Relaxed structures from a DFT study of these cases:
- bis(acetylacetonato)dioxomolybdenum adsorbed on β-Si3N4(0001) with 6.0 OH and 6.0 NH per nm²
- the reaction O-H* + MoO2(acac)2 → O-MoO2(acac)* + Hacac (MoO2(acac)2 = bis(acetylacetonato)dioxomolybdenum) on β-Si3N4(0001) with 6.0 OH and 6.0 NH per nm²
- the reaction O-H* + MoO2(acac)2 → O-MoO(OH)(acac)2* (MoO2(acac)2 = bis(acetylacetonato)dioxomolybdenum) on β-Si3N4(0001) with 6.0 OH and 6.0 NH per nm²

They can include metastable forms and reference structures, such as a clean host or a free molecule. Learned potentials proposed many of the starting structures, and made any amorphous part.

A slab (C10H50MoN60O15Si45), relaxed in r2SCAN+rVV10 with the first 60 atoms held:
181
Lattice="13.1581 0 0 -6.5791 11.3953 0 0 0 30" pbc="T T F"
H 10.907 0.976 6
H 6.859 1.361 6
H 1.971 1.461 6
H 4.328 4.775 6
H 0.28 5.159 6
H 8.55 5.26 6
H -2.251 8.573 6
H 6.859 8.958 6
H 1.971 9.058 6
H 4.546 1.866 6.36
H -0.657 2.727 6.36
H 9.268 3.005 6.359
H -2.033 5.664 6.36
H 5.922 6.525 6.36
H 2.69 6.803 6.359
H 4.546 9.463 6.36
H -0.657 10.323 6.36
H -3.89 10.602 6.359
N 8.772 0 7.197
Si 10.487 0.212 7.197
Si 7.731 1.378 7.197
Si 1.52 2.207 7.197
N -0.203 2.392 7.197
N 4.609 2.426 7.197
N 8.752 2.779 7.197
N 2.193 3.798 7.197
Si 3.908 4.011 7.197
Si 1.152 5.177 7.197
Si 8.099 6.006 7.197
N -1.97 6.225 7.197
N 6.376 6.19 7.197
N 2.173 6.577 7.197
N -4.386 7.597 7.197
Si -2.672 7.809 7.197
Si 7.731 8.975 7.197
Si 1.52 9.804 7.197
N -0.203 9.989 7.197
N 4.609 10.023 7.197
N -4.406 10.375 7.197
N 4.386 0 8.649
N 10.985 1.02 8.649
N 1.97 1.372 8.649
N 6.782 1.406 8.649
Si 5.059 1.591 8.649
Si -1.152 2.42 8.649
Si 9.251 3.586 8.649
N -2.193 3.798 8.649
N 4.406 4.818 8.649
N 0.203 5.205 8.649
N 8.549 5.171 8.649
Si -1.52 5.39 8.649
Si 5.427 6.218 8.649
Si 2.672 7.384 8.649
N 4.386 7.597 8.649
N -2.173 8.617 8.649
N 1.97 8.969 8.649
N 6.782 9.003 8.649
Si 5.059 9.188 8.649
Si -1.152 10.017 8.649
Si -3.908 11.183 8.649
N 8.772 -0.001 10.122
Si 10.492 0.196 10.097
Si 7.737 1.389 10.101
Si 1.507 2.209 10.1
N -0.219 2.396 10.097
N 4.618 2.409 10.103
N 8.763 2.789 10.097
N 2.193 3.799 10.117
Si 3.915 3.995 10.1
Si 1.163 5.189 10.096
Si 8.082 6.01 10.097
N -1.969 6.208 10.095
N 6.356 6.194 10.101
N 2.187 6.591 10.1
N -4.387 7.599 10.121
Si -2.666 7.798 10.1
Si 7.742 8.992 10.099
Si 1.501 9.806 10.098
N -0.222 9.993 10.101
N 4.615 10.004 10.101
N -4.394 10.392 10.103
N 11.001 0.989 11.55
N 0.219 5.234 11.545
N 8.519 5.173 11.547
Si -1.502 5.38 11.549
N 4.386 0.003 11.643
N 1.938 1.381 11.556
N 6.803 1.429 11.559
Si 5.078 1.588 11.574
Si -1.167 2.406 11.553
Si 9.245 3.607 11.553
N 10.964 3.796 11.642
N 4.412 4.788 11.554
Si 5.412 6.196 11.565
Si 2.667 7.407 11.561
N -2.159 8.586 11.555
N 1.939 8.976 11.551
N 6.806 9.027 11.555
Si 5.086 9.179 11.561
Si -1.169 10.006 11.567
Si -3.913 11.206 11.573
N 4.388 7.595 11.661
Si 10.477 0.216 13.015
Si 7.742 1.368 13.02
Si 1.524 2.229 13.017
N -0.183 2.434 12.965
N 4.57 2.442 12.979
N 8.776 2.736 12.961
Si 3.886 4.01 13.025
Si 1.15 5.17 13.013
Si 8.112 6.013 13.015
N -2.025 6.217 12.956
N 6.41 6.213 12.97
N 2.182 6.543 12.974
Si -2.684 7.803 13.016
Si 7.749 8.963 13.02
Si 1.525 9.821 13.015
N -0.174 10.028 12.972
N 4.57 10.03 12.973
N -4.389 10.333 12.974
N 2.184 3.811 13.133
N 8.773 7.59 13.15
N 8.78 0 13.154
H 9.548 2.649 13.62
H -0.478 3.166 13.611
H -2.504 5.594 13.606
H 2.969 6.414 13.611
H 6.104 6.927 13.63
H 4.071 9.407 13.609
H 4.196 1.807 13.688
H -3.655 10.341 13.686
H -0.533 10.69 13.665
H 11.858 1.433 14.179
H 8.445 4.229 14.236
H -0.594 5.768 14.173
H 1.901 8.012 14.165
H 5.994 9.544 14.164
O 10.961 1.077 14.319
O 4.324 4.908 14.317
O 0.154 5.157 14.31
H 5.251 5.188 14.27
O 8.635 5.178 14.32
O 6.741 8.934 14.311
H -1.348 9.02 14.287
O 2.065 8.965 14.302
H 1.831 0.518 14.424
O 6.838 1.347 14.37
O 2.002 1.465 14.362
H 6.089 1.957 14.393
O -2.211 8.586 14.353
O -2.188 11.331 15.025
H 8.585 0.195 16.06
H 12.874 0.196 16.568
O 4.318 2.112 16.621
H 6.756 9.896 16.552
Mo 4.277 0.422 16.667
H -2.636 7.191 16.725
H 0.702 8.479 16.718
O 2.294 0.058 16.756
H 2.47 10.035 16.787
H -0.912 6.76 16.921
C -0.042 9.249 16.858
C 1.84 10.913 16.901
C 0.395 10.555 16.952
O 6.188 0.181 17.129
C -1.382 8.86 17.109
C 6.678 10.779 17.191
C -1.716 7.409 17.266
O -2.319 9.684 17.266
C -5.117 11.13 17.686
H 8.683 0.064 17.809
H 5.984 10.586 18.006
H -1.897 7.209 18.326
O 3.988 0.462 18.812
C -4.806 11.1 19.034
C 3.03 0.083 19.539
H -5.579 10.809 19.729
C 3.287 0.054 21.014
H -2.533 10.69 21.218
H 3.701 1.013 21.327
H -4.187 11.224 21.589

A slab (H36N60O9Si45), relaxed in r2SCAN+rVV10 with the first 60 atoms held:
150
Lattice="13.1581 0 0 -6.5791 11.3953 0 0 0 30" pbc="T T F"
H 10.907 0.976 6
H 6.859 1.361 6
H 1.971 1.461 6
H 4.328 4.775 6
H 0.28 5.159 6
H 8.55 5.26 6
H -2.251 8.573 6
H 6.859 8.958 6
H 1.971 9.058 6
H 4.546 1.866 6.36
H -0.657 2.727 6.36
H 9.268 3.005 6.359
H -2.033 5.664 6.36
H 5.922 6.525 6.36
H 2.69 6.803 6.359
H 4.546 9.463 6.36
H -0.657 10.323 6.36
H -3.89 10.602 6.359
N 8.772 0 7.197
Si 10.487 0.212 7.197
Si 7.731 1.378 7.197
Si 1.52 2.207 7.197
N -0.203 2.392 7.197
N 4.609 2.426 7.197
N 8.752 2.779 7.197
N 2.193 3.798 7.197
Si 3.908 4.011 7.197
Si 1.152 5.177 7.197
Si 8.099 6.006 7.197
N -1.97 6.225 7.197
N 6.376 6.19 7.197
N 2.173 6.577 7.197
N -4.386 7.597 7.197
Si -2.672 7.809 7.197
Si 7.731 8.975 7.197
Si 1.52 9.804 7.197
N -0.203 9.989 7.197
N 4.609 10.023 7.197
N -4.406 10.375 7.197
N 4.386 0 8.649
N 10.985 1.02 8.649
N 1.97 1.372 8.649
N 6.782 1.406 8.649
Si 5.059 1.591 8.649
Si -1.152 2.42 8.649
Si 9.251 3.586 8.649
N -2.193 3.798 8.649
N 4.406 4.818 8.649
N 0.203 5.205 8.649
N 8.549 5.171 8.649
Si -1.52 5.39 8.649
Si 5.427 6.218 8.649
Si 2.672 7.384 8.649
N 4.386 7.597 8.649
N -2.173 8.617 8.649
N 1.97 8.969 8.649
N 6.782 9.003 8.649
Si 5.059 9.188 8.649
Si -1.152 10.017 8.649
Si -3.908 11.183 8.649
Si 10.496 0.198 10.098
Si 7.741 1.385 10.099
Si 1.51 2.211 10.101
N -0.218 2.395 10.099
N 4.617 2.417 10.1
N 8.764 2.788 10.101
N 2.189 3.802 10.117
Si 3.909 4.004 10.095
Si 1.158 5.192 10.098
Si 8.084 6.008 10.098
N -1.967 6.206 10.099
N 6.358 6.192 10.098
N 2.181 6.594 10.1
N -4.384 7.595 10.116
Si -2.665 7.796 10.1
Si 7.741 8.984 10.098
Si 1.504 9.806 10.096
N -0.22 9.992 10.098
N 4.617 10.006 10.1
N -4.396 10.39 10.103
N 2.197 11.394 10.122
N 11 0.996 11.549
N 4.381 4.826 11.536
N 0.217 5.232 11.549
N 8.519 5.17 11.549
N 1.946 8.976 11.548
N 6.798 8.989 11.541
N 1.967 1.391 11.555
N 6.802 1.406 11.557
Si 5.075 1.594 11.563
Si -1.156 2.405 11.564
Si 9.245 3.604 11.561
Si -1.506 5.389 11.564
Si 5.411 6.209 11.559
Si 2.666 7.404 11.562
N -2.164 8.591 11.551
Si 5.087 9.181 11.561
Si -1.172 10.003 11.559
Si -3.913 11.201 11.571
N 4.39 0.004 11.651
N -2.191 3.795 11.667
N 4.383 7.602 11.663
N 4.603 2.496 12.926
N -4.445 10.335 12.933
Si 10.486 0.217 13.013
Si 7.739 1.353 13.001
Si 1.56 2.222 13.014
N -0.15 2.42 12.967
N 8.762 2.728 12.973
Si 3.897 4.034 13.004
Si 1.147 5.17 13.014
Si 8.111 6.014 13.015
N -2.021 6.245 12.965
N 6.405 6.209 12.967
N 2.17 6.548 12.976
Si -2.697 7.831 13.026
Si 7.731 8.958 13.015
Si 1.539 9.813 13.011
N -0.163 10.014 12.96
N 4.58 10.041 12.966
N 2.194 3.817 13.149
N 8.766 7.591 13.145
N 2.207 11.393 13.154
H 9.548 2.625 13.615
H -0.457 3.141 13.62
H -2.491 5.625 13.625
H 2.946 6.446 13.631
H 6.101 6.924 13.629
H 4.136 9.418 13.639
H -0.504 10.702 13.627
H 4.769 2.018 13.802
H -4.028 10.644 13.803
H 11.861 1.398 14.231
H 8.441 4.222 14.212
H -0.575 5.754 14.23
H 1.866 8.04 14.245
O 10.942 1.09 14.318
O 6.721 1.327 14.304
O 2.038 1.358 14.329
O 4.346 4.88 14.329
O 0.164 5.128 14.319
H 5.269 5.175 14.263
O 8.628 5.17 14.315
O -2.205 8.647 14.346
H -1.288 8.947 14.259
O 6.76 8.908 14.328
O 2.047 8.992 14.328
H 6.07 9.585 14.289
H 7.151 1.052 15.119
H 2.248 1.908 15.088

A slab (C5H42MoN60O13Si45), relaxed in r2SCAN+rVV10 with the first 60 atoms held:
166
Lattice="13.1581 0 0 -6.5791 11.3953 0 0 0 30" pbc="T T F"
H 10.907 0.976 6
H 6.859 1.361 6
H 1.971 1.461 6
H 4.328 4.775 6
H 0.28 5.159 6
H 8.55 5.26 6
H -2.251 8.573 6
H 6.859 8.958 6
H 1.971 9.058 6
H 4.546 1.866 6.36
H -0.657 2.727 6.36
H 9.269 3.005 6.359
H -2.033 5.664 6.36
H 5.922 6.525 6.36
H 2.689 6.803 6.359
H 4.546 9.463 6.36
H -0.657 10.323 6.36
H -3.89 10.602 6.359
N 8.772 0 7.197
Si 10.487 0.212 7.197
Si 7.731 1.379 7.197
Si 1.52 2.207 7.197
N -0.203 2.392 7.197
N 4.609 2.426 7.197
N 8.752 2.779 7.197
N 2.193 3.798 7.197
Si 3.908 4.011 7.197
Si 1.152 5.177 7.197
Si 8.099 6.006 7.197
N -1.97 6.225 7.197
N 6.376 6.191 7.197
N 2.173 6.577 7.197
N -4.386 7.597 7.197
Si -2.672 7.809 7.197
Si 7.731 8.975 7.197
Si 1.52 9.804 7.197
N -0.203 9.989 7.197
N 4.609 10.023 7.197
N -4.406 10.375 7.197
N 4.386 0 8.649
N 10.985 1.02 8.649
N 1.97 1.372 8.649
N 6.783 1.406 8.649
Si 5.059 1.591 8.649
Si -1.152 2.42 8.649
Si 9.251 3.586 8.649
N -2.193 3.799 8.649
N 4.406 4.818 8.649
N 0.203 5.205 8.649
N 8.549 5.171 8.649
Si -1.52 5.389 8.649
Si 5.427 6.218 8.649
Si 2.672 7.384 8.649
N 4.386 7.597 8.649
N -2.173 8.617 8.649
N 1.97 8.969 8.649
N 6.782 9.003 8.649
Si 5.059 9.188 8.649
Si -1.152 10.017 8.649
Si -3.908 11.183 8.649
Si 10.492 0.193 10.096
Si 7.74 1.388 10.098
Si 1.507 2.209 10.1
N -0.22 2.391 10.099
N 4.615 2.417 10.097
N 8.765 2.789 10.099
N 2.187 3.8 10.127
Si 3.907 4.003 10.098
Si 1.158 5.192 10.097
Si 8.09 6.01 10.096
N -1.961 6.209 10.098
N 6.361 6.185 10.098
N 2.181 6.591 10.097
N -4.382 7.599 10.114
Si -2.663 7.798 10.101
Si 7.739 8.986 10.101
Si 1.501 9.805 10.098
N -0.223 9.998 10.1
N 4.616 10.004 10.101
N -4.397 10.392 10.102
N 2.192 11.393 10.119
N 10.987 0.993 11.548
N 4.377 4.816 11.549
N 8.559 5.187 11.537
N 1.938 8.972 11.55
N 6.799 8.995 11.546
N 1.959 1.386 11.559
N 6.8 1.425 11.551
Si 5.078 1.594 11.558
Si -1.172 2.4 11.555
Si 9.244 3.608 11.557
N 0.217 5.228 11.55
Si -1.508 5.387 11.561
Si 5.422 6.203 11.563
Si 2.67 7.406 11.556
N -2.157 8.594 11.552
Si 5.087 9.173 11.563
Si -1.169 10.01 11.565
Si -3.918 11.193 11.574
N 4.384 0.01 11.663
N 10.966 3.795 11.664
N 4.384 7.593 11.653
N 4.571 2.473 12.944
N 6.441 6.177 12.92
N -4.443 10.325 12.937
Si 10.471 0.21 13.01
Si 7.727 1.361 13.017
Si 1.517 2.208 13.006
N -0.174 2.413 12.953
N 8.753 2.737 12.968
Si 3.891 4.038 13.01
Si 1.145 5.171 13.013
Si 8.122 6.017 13.008
N -2.013 6.244 12.969
N 2.185 6.534 12.965
Si -2.688 7.837 13.027
Si 7.722 8.942 13.028
Si 1.535 9.816 13.015
N -0.167 10.027 12.967
N 4.57 10.037 12.96
N 8.772 0.002 13.146
N -4.378 7.592 13.149
N 2.177 3.798 13.191
H 9.529 2.641 13.621
H -0.498 3.085 13.645
H -2.521 5.627 13.604
H 2.962 6.44 13.618
H 4.154 9.412 13.648
H -0.483 10.725 13.639
H 4.265 1.859 13.693
H 5.966 6.389 13.789
H -3.943 10.549 13.79
H -0.597 5.807 14.142
H 8.425 4.232 14.217
H 1.869 8.019 14.194
H -1.284 8.982 14.245
O 10.933 1.064 14.327
O 6.78 1.304 14.348
H 11.866 1.328 14.297
O 4.365 4.972 14.277
O 0.15 5.197 14.31
O 8.644 5.175 14.314
O -2.191 8.654 14.344
O 2.04 8.969 14.318
H 6.093 9.611 14.32
O 1.95 1.409 14.382
H 6.124 2.006 14.438
O 6.778 8.93 14.355
H 4.329 4.477 15.11
H -2.18 3.886 15.44
O 3.992 2.628 15.755
Mo 2.329 2.287 16.028
O 0.257 2.726 15.995
H 10.894 2.406 16.383
C -1.95 3.448 16.418
C -0.479 3.549 16.637
O 2.297 4.09 16.962
O 2.294 1.133 17.245
H 10.649 4.001 17.168
C 0.037 4.544 17.472
C 1.39 4.807 17.54
H 2.356 6.684 17.525
H -0.65 5.207 17.976
C 1.922 6 18.258
H 1.146 6.52 18.813
H 2.728 5.698 18.929

A slab (C5H42MoN60O13Si45), relaxed in r2SCAN+rVV10 with the first 60 atoms held:
166
Lattice="13.1581 0 0 -6.5791 11.3953 0 0 0 30" pbc="T T F"
H 10.907 0.976 6
H 6.859 1.361 6
H 1.971 1.461 6
H 4.328 4.775 6
H 0.28 5.159 6
H 8.55 5.26 6
H -2.251 8.573 6
H 6.859 8.958 6
H 1.971 9.058 6
H 4.546 1.866 6.36
H -0.657 2.727 6.36
H 9.268 3.005 6.359
H -2.033 5.664 6.36
H 5.922 6.525 6.36
H 2.69 6.803 6.359
H 4.546 9.463 6.36
H -0.657 10.323 6.36
H -3.89 10.602 6.359
N 8.772 0 7.197
Si 10.487 0.212 7.197
Si 7.731 1.378 7.197
Si 1.52 2.207 7.197
N -0.203 2.392 7.197
N 4.609 2.426 7.197
N 8.752 2.779 7.197
N 2.193 3.798 7.197
Si 3.908 4.011 7.197
Si 1.152 5.177 7.197
Si 8.099 6.006 7.197
N -1.97 6.225 7.197
N 6.376 6.19 7.197
N 2.173 6.577 7.197
N -4.386 7.597 7.197
Si -2.672 7.809 7.197
Si 7.731 8.975 7.197
Si 1.52 9.804 7.197
N -0.203 9.989 7.197
N 4.609 10.023 7.197
N -4.406 10.375 7.197
N 4.386 0 8.649
N 10.985 1.02 8.649
N 1.97 1.372 8.649
N 6.782 1.406 8.649
Si 5.059 1.591 8.649
Si -1.152 2.42 8.649
Si 9.251 3.586 8.649
N -2.193 3.798 8.649
N 4.406 4.818 8.649
N 0.203 5.205 8.649
N 8.549 5.171 8.649
Si -1.52 5.39 8.649
Si 5.427 6.218 8.649
Si 2.672 7.384 8.649
N 4.386 7.597 8.649
N -2.173 8.617 8.649
N 1.97 8.969 8.649
N 6.782 9.003 8.649
Si 5.059 9.188 8.649
Si -1.152 10.017 8.649
Si -3.908 11.183 8.649
Si 10.492 0.193 10.096
Si 7.74 1.389 10.098
Si 1.507 2.209 10.099
N -0.22 2.392 10.1
N 4.615 2.416 10.099
N 8.766 2.789 10.099
N 2.187 3.8 10.121
Si 3.907 4.002 10.099
Si 1.158 5.192 10.096
Si 8.09 6.01 10.097
N -1.963 6.209 10.098
N 6.361 6.185 10.099
N 2.181 6.591 10.098
N -4.383 7.599 10.115
Si -2.664 7.799 10.101
Si 7.739 8.985 10.101
Si 1.501 9.806 10.098
N -0.223 9.999 10.101
N 4.615 10.003 10.101
N -4.397 10.391 10.101
N 2.192 11.394 10.12
N 10.989 0.992 11.548
N 0.215 5.23 11.548
N 8.559 5.187 11.538
N 1.939 8.973 11.55
N 6.798 8.993 11.546
N 1.957 1.384 11.557
N 6.799 1.428 11.552
Si 5.077 1.592 11.561
Si -1.172 2.4 11.555
Si 9.245 3.609 11.557
N 4.384 4.811 11.552
Si -1.508 5.389 11.561
Si 5.423 6.2 11.565
Si 2.669 7.406 11.557
N -2.158 8.594 11.552
Si 5.086 9.171 11.563
Si -1.17 10.009 11.566
Si -3.92 11.191 11.573
N 4.383 0.008 11.664
N -2.191 3.796 11.665
N 4.384 7.59 11.654
N 6.439 6.17 12.926
N -4.44 10.319 12.935
Si 10.472 0.207 13.01
Si 7.731 1.361 13.016
Si 1.519 2.214 13.001
N -0.176 2.411 12.96
N 4.567 2.464 12.958
N 8.758 2.736 12.966
Si 3.885 4.033 13.007
Si 1.147 5.169 13.007
Si 8.121 6.013 13.011
N -2.008 6.247 12.972
N 2.18 6.537 12.966
Si -2.69 7.836 13.027
Si 7.721 8.94 13.028
Si 1.535 9.816 13.016
N -0.167 10.026 12.968
N 4.568 10.033 12.959
N 8.773 0.002 13.15
N -4.379 7.589 13.15
N 2.175 3.799 13.153
H 9.534 2.641 13.619
H -0.484 3.11 13.633
H -2.512 5.63 13.609
H 2.954 6.449 13.624
H 4.148 9.409 13.646
H -0.483 10.722 13.641
H 4.204 1.839 13.672
H 5.963 6.379 13.795
H -3.929 10.53 13.785
H 8.43 4.229 14.22
H -0.579 5.795 14.167
H 1.863 8.027 14.217
O 10.947 1.06 14.323
O 6.775 1.321 14.342
H 11.873 1.348 14.252
O 4.357 4.944 14.291
O 0.162 5.174 14.316
O 8.647 5.172 14.316
O -2.199 8.656 14.346
H -1.289 8.979 14.254
O 2.043 8.977 14.322
H 6.086 9.609 14.31
O 1.97 1.395 14.354
H 6.093 2.006 14.36
O 6.776 8.933 14.355
H 4.253 4.445 15.117
H -1.832 3.849 15.235
O 3.832 2.694 15.877
O 0.318 2.56 16.046
Mo 2.308 1.949 16.136
H 10.83 2.531 16.277
C -1.833 3.505 16.271
C -0.428 3.354 16.738
O 2.552 0.484 16.92
H -2.39 4.214 16.878
O 2.161 3.076 17.843
C 0.01 4.016 17.879
C 1.285 3.826 18.396
H -0.674 4.672 18.395
H 2.603 5.107 19.445
C 1.727 4.491 19.656
H 0.942 5.105 20.09
H 2.04 3.729 20.371

A slab (C10H50MoN60O15Si45), relaxed in r2SCAN+rVV10 with the first 60 atoms held:
181
Lattice="13.1581 0 0 -6.5791 11.3953 0 0 0 30" pbc="T T F"
H 10.907 0.976 6
H 6.859 1.361 6
H 1.971 1.461 6
H 4.328 4.775 6
H 0.28 5.159 6
H 8.55 5.26 6
H -2.251 8.573 6
H 6.859 8.958 6
H 1.971 9.058 6
H 4.546 1.866 6.36
H -0.657 2.727 6.36
H 9.268 3.005 6.359
H -2.033 5.664 6.36
H 5.922 6.525 6.36
H 2.69 6.803 6.359
H 4.546 9.463 6.36
H -0.657 10.323 6.36
H -3.89 10.602 6.359
N 8.772 0 7.197
Si 10.487 0.212 7.197
Si 7.731 1.378 7.197
Si 1.52 2.207 7.197
N -0.203 2.392 7.197
N 4.609 2.426 7.197
N 8.752 2.779 7.197
N 2.193 3.798 7.197
Si 3.908 4.011 7.197
Si 1.152 5.177 7.197
Si 8.099 6.006 7.197
N -1.97 6.225 7.197
N 6.376 6.19 7.197
N 2.173 6.577 7.197
N -4.386 7.597 7.197
Si -2.672 7.809 7.197
Si 7.731 8.975 7.197
Si 1.52 9.804 7.197
N -0.203 9.989 7.197
N 4.609 10.023 7.197
N -4.406 10.375 7.197
N 4.386 0 8.649
N 10.985 1.02 8.649
N 1.97 1.372 8.649
N 6.782 1.406 8.649
Si 5.059 1.591 8.649
Si -1.152 2.42 8.649
Si 9.251 3.586 8.649
N -2.193 3.798 8.649
N 4.406 4.818 8.649
N 0.203 5.205 8.649
N 8.549 5.171 8.649
Si -1.52 5.39 8.649
Si 5.427 6.218 8.649
Si 2.672 7.384 8.649
N 4.386 7.597 8.649
N -2.173 8.617 8.649
N 1.97 8.969 8.649
N 6.782 9.003 8.649
Si 5.059 9.188 8.649
Si -1.152 10.017 8.649
Si -3.908 11.183 8.649
Si 10.485 0.202 10.099
Si 7.737 1.388 10.097
Si 1.512 2.214 10.095
N -0.216 2.389 10.099
N 4.613 2.411 10.099
N 8.758 2.79 10.096
N 2.194 3.805 10.121
Si 3.915 4 10.097
Si 1.16 5.196 10.101
Si 8.085 6.007 10.097
N -1.964 6.204 10.1
N 6.36 6.196 10.097
N 2.191 6.591 10.1
N -4.381 7.593 10.113
Si -2.662 7.791 10.097
Si 7.74 8.98 10.1
Si 1.501 9.803 10.099
N -0.224 9.996 10.101
N 4.619 10.014 10.102
N -4.401 10.391 10.104
N 2.186 11.392 10.118
N 10.949 1.022 11.545
N 1.992 1.401 11.548
N 6.791 1.428 11.55
N 4.427 4.796 11.548
N 8.512 5.167 11.548
N -2.159 8.586 11.547
N 6.803 8.983 11.548
Si 5.07 1.581 11.557
Si -1.168 2.401 11.558
Si 9.244 3.602 11.555
N 0.222 5.233 11.554
Si -1.499 5.379 11.564
Si 5.417 6.218 11.559
Si 2.672 7.408 11.563
N 1.936 8.969 11.551
Si 5.088 9.199 11.572
Si -1.17 9.999 11.562
Si -3.924 11.197 11.573
N 10.96 3.796 11.65
N 4.39 7.607 11.661
N -2.199 11.392 11.668
N -0.146 2.407 12.916
N 4.579 10.085 12.941
Si 10.463 0.234 13.01
Si 7.727 1.359 13.009
Si 1.527 2.24 12.983
N 4.569 2.443 12.97
N 8.75 2.738 12.97
Si 3.898 4.026 13.009
Si 1.144 5.165 13.028
Si 8.116 6.012 13.014
N -2.015 6.233 12.966
N 6.408 6.224 12.976
N 2.191 6.531 12.963
Si -2.69 7.814 13.012
Si 7.727 8.95 13.02
Si 1.539 9.807 13.02
N -0.172 10.014 12.969
N -4.444 10.335 12.954
N -4.38 7.585 13.128
N 2.177 11.393 13.143
N 2.204 3.811 13.151
H 4.121 1.816 13.636
H 9.54 2.618 13.605
H -2.47 5.61 13.63
H 2.957 6.452 13.629
H 6.108 6.949 13.628
H -0.476 10.738 13.618
H -0.617 2.654 13.778
H 4.485 9.504 13.766
H -3.855 10.483 13.767
H 6.018 1.975 14.229
H 8.461 4.201 14.159
H 5.298 5.228 14.157
H -0.552 5.798 14.236
H 1.845 8.027 14.242
H -1.28 8.992 14.156
O 10.907 1.188 14.26
O 6.752 1.344 14.331
O 1.996 1.411 14.346
O 4.399 4.878 14.312
O 0.199 5.193 14.349
O 8.613 5.153 14.315
O -2.182 8.654 14.317
O 6.753 8.859 14.323
O 2.011 8.979 14.344
H 6.73 9.667 14.873
H 10.865 0.826 15.168
O -6.282 11.13 15.809
O 0.063 2.486 15.929
Mo 1.256 1.314 16.071
H -1.832 9.819 16.296
H 6 11.251 16.306
H -0.448 10.961 16.395
O 2.972 0.155 16.531
C 4.2 0.44 16.709
H 3.885 4.955 16.738
O 11.248 0.426 16.845
O 2.543 2.789 16.752
H 9.729 2.886 16.784
C -1.423 10.691 16.802
H 8.922 1.317 16.929
C 4.661 1.754 16.869
H 5.72 1.909 17.017
C 3.806 2.849 16.962
H 5.402 4.24 17.339
C 9.602 2.008 17.427
C 4.316 4.189 17.378
C 10.954 1.372 17.612
H -1.285 10.438 17.858
O 0.775 1.094 18.025
H 9.177 2.357 18.367
H 3.989 4.38 18.404
C 11.789 1.921 18.631
C -0.009 1.769 18.805
H 11.304 2.603 19.316
H 1.396 3.173 19.531
C 0.693 2.444 19.942
H 1.28 1.704 20.488
H 0.006 2.943 20.62
